Relaxed structures from a DFT study of a Si dangling bond (backed by two Si and one Ge) near the interface of SiO2 on Si0.75Ge0.25(110) strained to Si

They can include metastable forms and reference structures, such as a clean host or a free molecule. Learned potentials proposed many of the starting structures, and made any amorphous part.

A periodic cell (Ge24H5O73Si128, charge -1), relaxed in r2SCAN:
230
Lattice="10.8886 0 0 0 11.5491 0 -0.1192 0.8476 31.2664" pbc="T T T"
Si 1.494 0.326 0.635
Si 7.864 2.275 0.637
Si 1.518 4.102 0.56
Si 6.462 4.145 0.617
Si 7.899 5.978 0.639
Si 2.878 6.039 0.68
Si 1.473 7.898 0.675
Si 2.728 9.885 0.719
Si 2.904 2.205 0.779
Si 8.062 9.938 0.818
Si 6.656 0.255 0.851
Si 6.736 8.004 0.851
Si 9.48 2.211 2.417
Si 9.477 6.021 2.432
Si -0.002 0.317 2.51
Si 0.011 4.125 2.456
Ge 0.005 7.942 2.578
Si 9.547 9.928 2.62
Ge 5.463 4.125 2.742
Si 4.055 6.028 2.711
Si 4.003 9.909 2.7
Si 5.354 0.257 2.773
Si 4.072 2.206 2.785
Ge 5.399 7.993 2.791
Si 8.168 2.205 4.444
Si 1.248 0.272 4.536
Si 1.29 4.162 4.481
Si 8.205 6.038 4.477
Si 6.792 0.299 4.608
Ge 2.622 2.203 4.63
Si 6.851 4.13 4.641
Si 2.676 6.049 4.59
Si 1.306 7.945 4.606
Ge 2.651 9.903 4.637
Ge 8.185 9.907 4.597
Si 6.83 7.944 4.667
Si 10.855 0.249 6.501
Ge 9.468 2.172 6.463
Si 5.48 4.147 6.546
Ge -0.016 4.152 6.485
Si 4.087 6.043 6.495
Si 9.499 6.09 6.451
Si -0.021 7.981 6.545
Si 5.464 0.264 6.551
Ge 4.08 2.214 6.581
Si 5.439 7.973 6.566
Si 4.091 9.902 6.56
Si 9.517 9.892 6.574
Ge 8.129 6.063 8.414
Ge 1.349 0.271 8.464
Si 6.796 0.271 8.482
Si 2.708 2.224 8.524
Si 8.132 2.195 8.457
Si 1.338 4.109 8.473
Si 6.775 4.105 8.488
Ge 2.723 6.051 8.466
Si 1.342 7.997 8.473
Si 6.754 8.007 8.52
Si 2.743 9.877 8.497
Si 8.15 9.901 8.492
Si 9.492 2.191 10.388
Si -0.006 4.088 10.405
Si 4.08 6.086 10.425
Ge 9.546 6.064 10.392
Si 0.023 8.021 10.429
Si 9.518 9.902 10.41
Si -0.029 11.823 10.433
Ge 5.411 11.818 10.44
Si 4.016 2.205 10.462
Ge 5.424 4.126 10.459
Si 5.434 7.988 10.476
Si 4.04 9.865 10.467
Si 8.138 2.195 12.32
Si 2.685 2.19 12.394
Si 1.322 4.104 12.351
Si 6.785 4.097 12.416
Ge 2.682 6.066 12.35
Ge 8.142 6.055 12.383
Si 1.312 8.022 12.407
Si 6.748 7.994 12.435
Si 2.713 9.902 12.418
Ge 8.167 9.901 12.385
Si 1.348 11.808 12.357
Si 6.779 11.837 12.399
Si 4.06 2.174 14.307
Ge 9.524 2.219 14.254
Si 5.431 4.075 14.336
Si 0.014 4.155 14.3
Ge 4.103 6.069 14.333
Si 9.533 6.066 14.311
Ge 0.021 11.783 14.349
Si 5.425 11.828 14.324
Si -0.023 7.983 14.357
Si 5.432 8.035 14.397
Si 4.036 9.922 14.391
Si 9.489 9.868 14.377
Si 1.459 4.102 16.161
Ge 8.084 6.056 16.206
Si 2.782 2.17 16.266
Ge 8.206 2.197 16.276
Si 6.743 4.094 16.275
Si 2.733 6.038 16.27
Si 8.084 9.911 16.267
Si 6.759 11.83 16.259
Si 1.356 11.851 16.34
Ge 1.31 7.976 16.369
Si 6.696 8.021 16.395
Si 2.717 9.925 16.383
Si 0.194 4.197 18.08
Si 9.521 5.942 18.066
Si 4.116 2.182 18.22
Si 9.668 2.33 18.188
Si 5.445 4.112 18.245
Si 4.036 5.994 18.211
Si 9.413 9.974 18.178
Si 5.458 11.8 18.218
Si 10.669 7.978 18.26
Si -0.03 11.815 18.267
Si 5.295 7.947 18.376
Si 4.007 9.977 18.388
H 3.194 2.169 19.396
O 8.631 2.756 19.401
O 8.604 5.508 19.374
O 1.048 4.34 19.503
O 6.442 11.742 19.542
O 6.387 4.111 19.609
O 3.102 5.997 19.569
O 8.532 10.112 19.573
O 0.86 11.588 19.636
O 6.105 7.675 19.809
O 3.133 10.279 19.769
Si 7.966 4.132 19.952
Si 1.915 5.345 20.441
Si 0.281 7.931 20.541
Si 7.43 10.869 20.475
Si 1.779 10.655 20.592
O 1.011 6.553 21.022
O 1.084 9.26 21.013
H 9.847 7.968 21.193
Si 6.116 8.195 21.337
O 6.649 9.724 21.311
O 8.267 4.133 21.513
O 8.09 11.903 21.525
O 2.517 4.524 21.682
O 4.636 8.221 22.01
O 1.976 11.475 21.959
O 7 7.22 22.304
O 3.112 2.115 22.595
O 4.968 3.994 22.59
Si 3.372 3.703 22.753
Si 7.712 0.842 23.022
O 6.62 2.025 23.025
Si 8.736 4.608 22.965
O 9.198 6.168 23.023
Si 2.099 0.991 23.168
O 9.982 3.724 23.457
Si 8.115 7.283 23.501
O 0.722 1.7 23.644
Si 6.095 3.426 23.624
Si 4.457 8.343 23.62
O 8.432 8.878 23.66
O 9.049 1.28 23.786
O 7.383 4.385 23.849
O 7.025 11.17 23.792
O 3.222 9.296 23.987
Si 10.225 2.299 24.196
O 4.126 6.87 24.226
O 2.945 4.069 24.279
O 5.839 8.925 24.25
Si 7.244 9.718 24.422
O 2.7 11.787 24.472
O 0.796 10.089 24.817
H 0.359 9.244 24.939
Si 2.394 10.276 24.981
O 5.345 3.281 25.06
O 7.84 6.862 25.059
Si 3.897 3.808 25.579
O 10.137 2.549 25.797
Si 3.615 6.711 25.763
O 2.012 6.971 25.854
O 7.619 9.929 25.977
O 10.302 7.176 26.125
O 9.092 4.897 26.339
O 4.007 5.245 26.326
Si 8.822 6.493 26.306
H 6.734 0.722 26.502
O 3.253 2.686 26.523
O 2.862 10.031 26.514
O 4.376 7.865 26.584
Si 0.815 7.043 26.94
Si 9.467 3.45 26.971
Si 6.794 10.899 27.004
O 5.315 10.306 27.14
Si 4.085 9.297 27.287
O 8.135 2.799 27.625
O 8.157 7.068 27.651
O 1.364 1.314 27.795
O 0.886 5.76 27.887
O 1.025 8.314 27.899
Si 2.648 2.276 27.956
O 10.482 3.594 28.225
O 7.482 10.857 28.463
O 9.864 12.028 28.563
O 2.181 3.633 28.713
O 9.697 9.428 28.724
O 3.737 1.468 28.839
Si 0.802 4.468 28.837
O 7.334 4.964 28.806
O 3.879 8.936 28.848
O 5.913 2.821 29.022
Si 7.427 3.374 28.979
Si 7.408 6.553 28.994
O 5.915 7.192 29.042
Si 0.538 12.131 28.975
Si 0.372 9.188 29.078
O 1.121 10.625 29.134
Si 8.939 10.807 29.116
Si 4.803 2.065 29.909
Si 4.769 8.007 29.851
O 8.278 2.973 30.306
O 8.3 6.938 30.3
O 0.669 1.341 30.4
O 0.566 4.878 30.379
O 0.5 8.516 30.535
O 3.742 7.013 30.613
O 8.869 10.9 30.718
O 5.535 0.923 30.785
H 3.558 10.751 30.849
O 3.968 3.04 30.889
O 5.516 8.995 30.883

A periodic cell (Ge24H5O73Si128, net moment 1 μB), relaxed in r2SCAN:
230
Lattice="10.8886 0 0 0 11.5491 0 -0.1192 0.8476 31.2664" pbc="T T T"
Si 1.507 4.105 0.547
Si 1.514 0.336 0.608
Si 7.942 2.155 0.626
Si 7.961 6.084 0.618
Si 1.473 7.907 0.64
Si 2.867 6.039 0.677
Si 2.736 9.889 0.694
Si 2.916 2.225 0.763
Si 6.71 8.042 0.833
Si 8.078 9.941 0.8
Si 6.632 0.22 0.856
Si 6.733 4.127 0.873
Si 9.504 2.201 2.448
Si 0.023 0.307 2.499
Si 0.017 4.124 2.451
Si 9.494 6.028 2.454
Ge 0.024 7.952 2.562
Si 9.551 9.93 2.611
Si 4.027 6.055 2.711
Si 3.991 9.909 2.688
Si 5.351 0.251 2.786
Si 4.047 2.182 2.784
Ge 5.397 4.126 2.792
Ge 5.398 7.999 2.788
Si 1.245 0.272 4.54
Si 8.162 2.196 4.454
Si 1.284 4.163 4.485
Si 8.201 6.046 4.484
Si 6.79 0.291 4.617
Ge 2.615 2.204 4.643
Si 6.857 4.132 4.65
Si 2.669 6.049 4.603
Si 1.302 7.947 4.605
Ge 2.65 9.903 4.633
Ge 8.192 9.907 4.593
Si 6.828 7.95 4.664
Si 10.852 0.248 6.504
Ge 9.465 2.173 6.472
Ge -0.02 4.153 6.49
Si 4.083 6.044 6.503
Si 9.496 6.089 6.459
Si -0.025 7.981 6.545
Si 5.46 0.26 6.558
Ge 4.078 2.211 6.588
Si 5.473 4.146 6.551
Si 5.437 7.973 6.566
Si 4.085 9.9 6.56
Si 9.514 9.892 6.575
Ge 8.126 6.063 8.419
Ge 1.344 0.27 8.467
Si 6.792 0.268 8.488
Si 2.703 2.222 8.528
Si 8.127 2.192 8.463
Si 1.335 4.109 8.477
Si 6.776 4.104 8.491
Ge 2.719 6.051 8.472
Si 1.338 7.996 8.473
Si 6.75 8.007 8.521
Si 2.738 9.876 8.497
Si 8.147 9.9 8.494
Si 9.49 2.189 10.391
Si -0.011 4.088 10.407
Si 4.077 6.086 10.429
Ge 9.544 6.063 10.397
Si 0.019 8.02 10.43
Si 9.514 9.901 10.412
Si -0.033 11.821 10.436
Ge 5.407 11.816 10.444
Si 4.012 2.203 10.464
Ge 5.418 4.126 10.458
Si 5.43 7.988 10.476
Si 4.036 9.864 10.466
Si 8.135 2.193 12.321
Si 2.68 2.188 12.395
Si 1.32 4.103 12.351
Si 6.783 4.095 12.414
Ge 2.679 6.065 12.354
Ge 8.136 6.054 12.385
Si 1.309 8.021 12.407
Si 6.745 7.993 12.434
Si 2.709 9.901 12.417
Ge 8.164 9.9 12.386
Si 1.345 11.806 12.359
Si 6.777 11.835 12.401
Si 4.057 2.172 14.306
Ge 9.521 2.218 14.255
Si 5.427 4.073 14.334
Si 0.01 4.153 14.299
Ge 4.101 6.067 14.335
Si 9.531 6.064 14.31
Ge 0.017 11.782 14.35
Si 5.421 11.827 14.324
Si -0.026 7.981 14.356
Si 5.428 8.034 14.396
Si 4.033 9.921 14.39
Si 9.487 9.867 14.376
Si 1.457 4.1 16.159
Ge 8.081 6.055 16.203
Si 2.778 2.168 16.265
Ge 8.203 2.194 16.276
Si 6.741 4.092 16.272
Si 2.729 6.035 16.27
Si 8.082 9.909 16.264
Si 1.352 11.849 16.341
Si 6.757 11.828 16.257
Ge 1.308 7.974 16.367
Si 6.694 8.019 16.391
Si 2.713 9.924 16.38
Si 0.191 4.195 18.078
Si 9.52 5.941 18.062
Si 4.113 2.18 18.219
Si 9.667 2.327 18.188
Si 5.443 4.11 18.243
Si 4.034 5.991 18.211
Si 9.412 9.97 18.177
Si 5.455 11.799 18.216
Si 10.668 7.975 18.258
Si -0.033 11.812 18.27
Si 5.291 7.946 18.37
Si 4.005 9.975 18.384
H 3.189 2.168 19.393
O 8.627 2.755 19.397
O 8.599 5.508 19.366
O 1.047 4.338 19.498
O 6.441 11.741 19.538
O 6.384 4.109 19.606
O 3.102 5.993 19.569
O 8.524 10.101 19.567
O 0.858 11.585 19.638
O 6.102 7.677 19.803
O 3.131 10.274 19.764
Si 7.964 4.132 19.947
Si 1.913 5.341 20.439
Si 0.281 7.927 20.54
Si 7.427 10.866 20.469
Si 1.779 10.65 20.591
O 1.01 6.549 21.021
O 1.083 9.255 21.015
H 9.846 7.965 21.189
Si 6.107 8.198 21.33
O 6.643 9.726 21.31
O 8.273 4.137 21.507
O 8.095 11.896 21.518
O 2.512 4.516 21.681
O 4.625 8.226 22
O 1.982 11.467 21.96
O 6.986 7.224 22.302
O 3.123 2.107 22.597
O 4.969 3.999 22.586
Si 3.375 3.698 22.747
Si 7.715 0.845 23.01
O 6.624 2.028 23.006
Si 8.74 4.612 22.957
O 9.193 6.176 23.023
Si 2.107 0.986 23.165
O 9.989 3.733 23.456
Si 8.103 7.287 23.493
O 0.73 1.701 23.636
Si 6.101 3.426 23.61
Si 4.443 8.345 23.607
O 8.416 8.881 23.669
O 9.052 1.287 23.774
O 7.388 4.384 23.843
O 7.028 11.181 23.794
O 3.196 9.281 23.983
Si 10.232 2.301 24.178
O 4.126 6.869 24.216
O 5.814 8.943 24.246
O 2.949 4.061 24.278
Si 7.225 9.726 24.419
O 2.699 11.783 24.477
O 0.786 10.092 24.842
H 0.359 9.233 24.853
Si 2.387 10.271 24.98
O 5.356 3.275 25.051
O 7.824 6.86 25.053
Si 3.911 3.806 25.567
O 10.145 2.544 25.786
Si 3.619 6.702 25.751
O 2.014 6.96 25.853
O 7.577 9.932 25.984
O 10.296 7.174 26.109
O 9.09 4.893 26.327
O 4.018 5.241 26.319
Si 8.82 6.487 26.28
O 3.279 2.692 26.533
O 2.868 10.021 26.513
H 6.645 12.264 26.491
O 4.382 7.85 26.582
Si 9.475 3.449 26.949
Si 0.808 7.049 26.924
Si 6.757 10.902 27.01
O 5.304 10.273 27.235
Si 4.067 9.268 27.298
O 8.136 2.812 27.613
O 8.153 7.042 27.638
O 1.379 1.329 27.79
O 0.865 5.781 27.896
O 1.012 8.328 27.876
Si 2.654 2.302 27.957
O 10.48 3.597 28.214
O 7.483 10.909 28.454
O 9.871 12.052 28.549
O 2.178 3.656 28.717
O 9.687 9.449 28.706
Si 0.79 4.48 28.827
O 3.729 1.512 28.876
O 7.377 4.957 28.932
O 3.833 8.858 28.853
Si 7.462 3.358 28.984
Si 7.435 6.556 28.994
Si 0.545 12.144 28.959
O 5.942 2.837 29.061
O 5.93 7.154 29.077
Si 0.362 9.201 29.052
O 1.118 10.634 29.124
Si 8.94 10.836 29.094
Si 4.809 2.095 29.927
Si 4.768 7.98 29.852
O 8.319 2.908 30.299
O 8.331 6.991 30.287
O 0.669 1.351 30.389
O 0.546 4.878 30.377
O 0.487 8.525 30.513
O 3.814 6.953 30.669
O 8.874 10.922 30.702
O 5.507 0.929 30.8
H 3.569 10.748 30.827
O 4.034 3.118 30.919
O 5.509 9.01 30.855

A periodic cell (Ge24H5O73Si128, charge +1), relaxed in r2SCAN:
230
Lattice="10.8886 0 0 0 11.5491 0 -0.1192 0.8476 31.2664" pbc="T T T"
Si 1.505 4.105 0.531
Si 1.517 0.346 0.589
Si 7.961 2.098 0.601
Si 7.98 6.124 0.6
Si 1.472 7.907 0.616
Si 2.928 2.235 0.748
Si 2.87 6.035 0.673
Si 2.734 9.889 0.679
Si 6.691 8.064 0.822
Si 8.09 9.94 0.784
Si 6.614 0.194 0.853
Si 6.914 4.118 1.059
Si 0.027 4.124 2.444
Si 0.023 0.305 2.482
Si 9.497 2.217 2.472
Si 9.497 6.02 2.48
Ge 0.028 7.956 2.546
Si 9.548 9.931 2.605
Si 4.023 6.067 2.709
Si 3.985 9.908 2.675
Si 5.354 0.244 2.792
Si 4.04 2.165 2.78
Ge 5.385 4.117 2.807
Ge 5.401 7.997 2.791
Si 1.237 0.28 4.531
Si 8.159 2.186 4.473
Si 1.284 4.163 4.489
Si 8.202 6.049 4.501
Si 6.787 0.283 4.624
Ge 2.617 2.204 4.646
Si 2.673 6.044 4.608
Si 1.298 7.943 4.6
Ge 2.647 9.898 4.622
Ge 8.198 9.905 4.593
Si 6.873 4.131 4.681
Si 6.826 7.955 4.669
Si 10.857 0.244 6.504
Ge 9.469 2.173 6.486
Ge -0.019 4.152 6.495
Si 4.077 6.047 6.514
Si 9.498 6.09 6.476
Si -0.022 7.979 6.545
Si 5.457 0.255 6.564
Ge 4.074 2.206 6.594
Si 5.461 4.145 6.56
Si 5.434 7.972 6.569
Si 4.077 9.901 6.559
Si 9.516 9.891 6.576
Ge 8.122 6.064 8.43
Ge 1.343 0.269 8.473
Si 6.79 0.265 8.493
Si 2.699 2.221 8.534
Si 8.124 2.189 8.471
Si 1.334 4.109 8.483
Si 6.777 4.104 8.496
Ge 2.714 6.052 8.482
Si 1.336 7.997 8.478
Si 6.747 8.01 8.525
Si 2.736 9.875 8.5
Si 8.149 9.899 8.496
Si 9.488 2.189 10.397
Si -0.014 4.088 10.412
Si 4.075 6.087 10.437
Ge 9.541 6.064 10.408
Si 0.015 8.021 10.433
Si 9.512 9.902 10.416
Si -0.036 11.821 10.441
Ge 5.405 11.816 10.448
Si 4.011 2.203 10.468
Ge 5.415 4.126 10.461
Si 5.428 7.989 10.48
Si 4.034 9.865 10.47
Si 8.133 2.193 12.326
Si 2.677 2.189 12.398
Si 1.318 4.104 12.355
Si 6.782 4.095 12.417
Ge 2.676 6.066 12.36
Ge 8.132 6.055 12.392
Si 1.308 8.021 12.41
Si 6.743 7.995 12.437
Si 2.706 9.902 12.419
Ge 8.161 9.9 12.389
Si 1.343 11.807 12.363
Si 6.776 11.836 12.405
Si 4.055 2.173 14.309
Ge 9.519 2.218 14.259
Si 5.424 4.074 14.336
Si 0.007 4.153 14.301
Ge 4.1 6.068 14.339
Si 9.53 6.065 14.314
Si 5.417 11.827 14.326
Si -0.029 7.982 14.358
Si 5.425 8.035 14.397
Si 4.03 9.922 14.392
Si 9.486 9.867 14.378
Ge 0.015 11.784 14.353
Si 1.455 4.1 16.16
Ge 8.078 6.055 16.204
Si 2.776 2.169 16.267
Ge 8.2 2.195 16.279
Si 6.739 4.093 16.275
Si 2.726 6.036 16.271
Si 8.079 9.911 16.264
Si 1.35 11.85 16.344
Si 6.755 11.829 16.259
Ge 1.306 7.974 16.368
Si 6.693 8.02 16.391
Si 2.709 9.925 16.38
Si 0.189 4.195 18.08
Si 9.519 5.943 18.062
Si 4.11 2.181 18.221
Si 9.665 2.327 18.191
Si 5.439 4.11 18.247
Si 4.032 5.992 18.212
Si 9.41 9.969 18.177
Si 5.451 11.8 18.218
Si 10.667 7.976 18.258
Si -0.036 11.812 18.275
Si 5.288 7.947 18.368
Si 4.003 9.974 18.384
H 3.181 2.168 19.392
O 8.622 2.756 19.395
O 8.593 5.511 19.362
O 1.048 4.339 19.497
O 6.44 11.742 19.535
O 6.381 4.111 19.608
O 3.098 5.998 19.567
O 8.518 10.096 19.563
O 0.856 11.584 19.64
O 6.102 7.68 19.798
O 3.125 10.267 19.761
Si 7.961 4.134 19.946
Si 1.912 5.342 20.44
Si 0.279 7.926 20.542
Si 7.425 10.865 20.466
Si 1.778 10.647 20.592
O 1.007 6.548 21.023
O 1.078 9.255 21.021
H 9.84 7.963 21.185
Si 6.104 8.201 21.325
O 6.639 9.728 21.311
O 8.279 4.141 21.504
O 8.098 11.893 21.514
O 2.515 4.516 21.679
O 4.62 8.227 21.993
O 1.989 11.463 21.961
O 6.982 7.226 22.299
O 3.133 2.106 22.592
O 4.974 4.003 22.584
Si 3.38 3.697 22.741
Si 7.72 0.847 23.003
O 6.63 2.031 22.997
Si 8.746 4.615 22.954
O 9.193 6.181 23.026
Si 2.116 0.986 23.161
O 9.996 3.739 23.454
Si 8.097 7.289 23.488
O 0.74 1.702 23.632
Si 6.108 3.428 23.603
Si 4.438 8.347 23.599
O 8.41 8.882 23.674
O 9.058 1.291 23.765
O 7.395 4.384 23.842
O 7.033 11.189 23.798
O 3.183 9.272 23.98
Si 10.24 2.302 24.166
O 4.13 6.869 24.211
O 5.803 8.954 24.243
O 2.954 4.057 24.275
Si 7.217 9.731 24.416
O 2.708 11.785 24.477
H 0.375 9.236 24.727
O 0.786 10.092 24.861
O 5.367 3.274 25.048
O 7.813 6.861 25.05
Si 2.389 10.274 24.974
Si 3.921 3.805 25.558
Si 3.621 6.698 25.742
O 10.154 2.538 25.779
O 2.015 6.953 25.844
O 7.557 9.932 25.988
O 10.291 7.172 26.102
O 9.09 4.889 26.313
O 4.023 5.239 26.316
Si 8.818 6.482 26.261
O 3.296 2.695 26.537
O 2.876 10.028 26.51
H 6.592 12.257 26.487
O 4.378 7.843 26.585
Si 9.483 3.449 26.931
Si 0.806 7.054 26.907
Si 6.737 10.899 27.011
Si 4.056 9.257 27.3
O 5.303 10.249 27.293
O 8.137 2.824 27.602
O 8.152 7.015 27.633
O 1.384 1.335 27.781
Si 2.654 2.312 27.95
O 0.86 5.796 27.899
O 1.01 8.337 27.857
O 10.477 3.601 28.207
O 7.484 10.936 28.449
O 9.876 12.062 28.539
O 2.176 3.663 28.716
O 9.683 9.455 28.701
Si 0.787 4.488 28.815
O 3.716 1.523 28.891
O 3.804 8.828 28.856
Si 0.55 12.149 28.945
Si 7.47 3.35 28.974
O 7.362 4.949 28.999
Si 7.435 6.549 28.986
Si 0.361 9.206 29.032
O 5.956 2.818 29.067
O 5.934 7.149 29.087
O 1.116 10.639 29.124
Si 8.942 10.847 29.076
Si 4.762 7.973 29.844
Si 4.808 2.097 29.925
O 8.333 2.888 30.289
O 8.336 6.997 30.281
O 0.671 1.359 30.378
O 0.539 4.878 30.371
O 0.489 8.52 30.494
O 3.846 6.93 30.691
O 8.877 10.934 30.689
O 5.49 0.921 30.804
O 5.503 9.015 30.841
H 3.563 10.755 30.81
O 4.07 3.143 30.928

A periodic cell (Ge24H5O73Si128, charge +1), relaxed in HSE06:
230
Lattice="10.8886 0 0 0 11.5491 0 -0.1192 0.8476 31.2664" pbc="T T T"
Si 1.506 4.104 0.54
Si 1.519 0.343 0.614
Si 7.967 2.096 0.629
Si 7.98 6.137 0.609
Si 1.469 7.91 0.632
Si 2.865 6.04 0.677
Si 2.733 9.889 0.705
Si 2.926 2.235 0.767
Si 6.683 8.068 0.837
Si 8.079 9.944 0.792
Si 6.606 0.198 0.871
Si 6.942 4.124 1.117
Si 0.02 0.305 2.497
Si 9.501 2.217 2.496
Si 0.025 4.126 2.452
Si 9.492 6.018 2.492
Ge 0.021 7.959 2.558
Si 9.543 9.935 2.609
Si 4.016 6.074 2.714
Si 3.983 9.91 2.696
Si 5.351 0.245 2.81
Si 4.04 2.162 2.794
Ge 5.372 4.124 2.836
Ge 5.397 8.001 2.808
Si 1.232 0.278 4.542
Si 8.157 2.188 4.486
Si 1.282 4.167 4.493
Si 8.201 6.052 4.511
Si 6.787 0.285 4.636
Si 2.67 6.047 4.613
Si 1.296 7.942 4.61
Ge 2.643 9.901 4.64
Ge 8.197 9.907 4.601
Ge 2.61 2.205 4.656
Si 6.876 4.133 4.692
Si 6.828 7.954 4.681
Si 10.854 0.244 6.512
Ge 9.469 2.172 6.495
Ge -0.02 4.154 6.5
Si 4.079 6.049 6.513
Si 9.499 6.093 6.479
Si 5.458 0.255 6.572
Ge 4.075 2.206 6.6
Si 5.46 4.147 6.567
Si -0.024 7.981 6.551
Si 5.434 7.974 6.576
Si 4.08 9.9 6.569
Si 9.516 9.891 6.582
Ge 8.121 6.066 8.431
Ge 1.346 0.268 8.476
Si 6.792 0.265 8.497
Si 2.699 2.223 8.538
Si 8.122 2.189 8.475
Si 1.336 4.109 8.486
Si 6.776 4.104 8.497
Ge 2.715 6.054 8.481
Si 1.337 8 8.478
Si 6.747 8.012 8.529
Si 2.739 9.874 8.504
Si 8.148 9.899 8.498
Si 9.489 2.189 10.395
Si -0.013 4.086 10.411
Si 4.078 6.09 10.434
Ge 9.546 6.065 10.403
Si 0.018 8.024 10.43
Si 9.513 9.902 10.413
Si -0.037 11.821 10.439
Ge 5.404 11.815 10.449
Si 4.01 2.203 10.468
Ge 5.414 4.126 10.461
Si 5.43 7.99 10.481
Si 4.035 9.862 10.471
Si 8.134 2.193 12.32
Si 1.32 4.102 12.349
Si 2.676 2.188 12.393
Si 6.785 4.094 12.412
Ge 2.675 6.068 12.355
Ge 8.134 6.055 12.387
Si 1.308 8.025 12.404
Si 6.744 7.995 12.435
Si 2.708 9.902 12.416
Ge 8.162 9.9 12.386
Si 1.345 11.805 12.355
Si 6.778 11.837 12.402
Ge 9.525 2.219 14.248
Si 4.057 2.171 14.296
Si 5.423 4.071 14.324
Si 0.012 4.155 14.293
Ge 4.103 6.069 14.331
Si 9.536 6.066 14.304
Si -0.026 7.982 14.35
Ge 0.018 11.78 14.344
Si 5.418 11.827 14.319
Si 5.427 8.038 14.393
Si 4.033 9.922 14.384
Si 9.488 9.864 14.373
Si 1.463 4.099 16.146
Ge 8.077 6.057 16.188
Si 6.757 11.827 16.247
Si 2.782 2.168 16.252
Ge 8.204 2.193 16.265
Si 6.744 4.09 16.252
Si 2.729 6.036 16.264
Si 8.079 9.91 16.255
Si 1.359 11.85 16.329
Ge 1.307 7.974 16.36
Si 6.692 8.022 16.386
Si 2.711 9.925 16.367
Si 9.521 5.939 18.043
Si 0.196 4.198 18.064
Si 4.12 2.18 18.198
Si 9.676 2.329 18.172
Si 5.45 4.104 18.22
Si 4.042 5.983 18.2
Si 10.658 7.977 18.243
Si 9.412 9.976 18.164
Si 5.453 11.795 18.203
Si -0.029 11.815 18.253
Si 5.282 7.947 18.362
Si 4 9.977 18.371
O 8.601 5.5 19.341
H 3.195 2.173 19.369
O 8.644 2.753 19.383
O 1.049 4.343 19.479
O 6.433 11.73 19.523
O 6.397 4.096 19.574
O 3.119 5.965 19.558
O 8.53 10.119 19.551
O 0.859 11.592 19.619
O 3.125 10.282 19.744
O 6.088 7.686 19.794
Si 7.972 4.126 19.923
Si 1.918 5.337 20.424
Si 0.286 7.927 20.521
Si 7.426 10.868 20.454
Si 1.774 10.655 20.572
O 1.028 6.557 20.991
O 1.081 9.26 20.986
H 9.859 7.956 21.183
Si 6.109 8.202 21.319
O 6.654 9.722 21.295
O 8.276 4.138 21.483
O 8.081 11.901 21.507
O 2.498 4.516 21.675
O 1.962 11.462 21.948
O 4.633 8.234 21.998
O 6.986 7.23 22.293
O 3.09 2.104 22.578
O 4.949 3.977 22.573
Si 3.356 3.688 22.733
Si 8.725 4.607 22.937
Si 7.703 0.837 22.999
O 6.614 2.018 23.006
O 9.18 6.167 23.016
Si 2.083 0.981 23.15
O 9.961 3.721 23.452
Si 8.096 7.281 23.485
O 0.707 1.689 23.63
Si 6.087 3.419 23.593
Si 4.448 8.35 23.601
O 8.417 8.871 23.671
O 9.035 1.274 23.772
O 7.366 4.386 23.81
O 7.021 11.17 23.78
O 3.21 9.293 23.978
Si 10.211 2.291 24.167
O 4.111 6.88 24.211
O 5.82 8.93 24.249
O 2.942 4.048 24.268
Si 7.226 9.721 24.408
O 2.685 11.789 24.464
H 0.419 9.206 24.672
O 0.802 10.059 24.867
O 5.353 3.277 25.04
O 7.824 6.854 25.048
Si 2.399 10.277 24.971
Si 3.909 3.806 25.549
Si 3.607 6.701 25.74
O 10.127 2.535 25.779
O 2.003 6.954 25.855
O 7.574 9.941 25.972
O 10.286 7.158 26.129
O 9.074 4.884 26.321
O 4.011 5.24 26.299
Si 8.813 6.475 26.27
O 3.289 2.701 26.537
O 2.898 10.041 26.502
H 6.594 12.257 26.473
O 4.365 7.838 26.589
Si 9.48 3.45 26.938
Si 0.804 7.058 26.925
Si 6.752 10.9 26.995
Si 4.069 9.26 27.294
O 5.325 10.237 27.274
O 8.145 2.832 27.635
O 8.136 7.003 27.639
O 1.398 1.335 27.809
O 0.873 5.81 27.924
O 1.005 8.342 27.87
Si 2.662 2.32 27.955
O 10.491 3.614 28.196
O 7.502 10.942 28.427
O 9.891 12.062 28.563
O 2.182 3.67 28.715
O 9.689 9.461 28.721
Si 0.796 4.492 28.82
O 3.735 1.544 28.89
O 3.825 8.843 28.852
Si 7.479 3.359 29.004
O 7.356 4.954 29.031
Si 7.429 6.551 28.998
Si 0.365 9.21 29.047
Si 0.562 12.147 28.968
O 5.97 2.826 29.107
O 5.932 7.148 29.107
O 1.124 10.638 29.14
Si 8.945 10.851 29.081
Si 4.81 2.107 29.944
Si 4.761 7.981 29.851
O 8.341 2.911 30.322
O 8.328 6.997 30.293
O 0.682 1.348 30.402
O 0.55 4.865 30.379
O 0.493 8.53 30.509
O 3.833 6.948 30.693
O 8.846 10.937 30.69
O 5.481 0.931 30.826
H 3.564 10.755 30.839
O 4.062 3.144 30.945
O 5.5 9.013 30.855
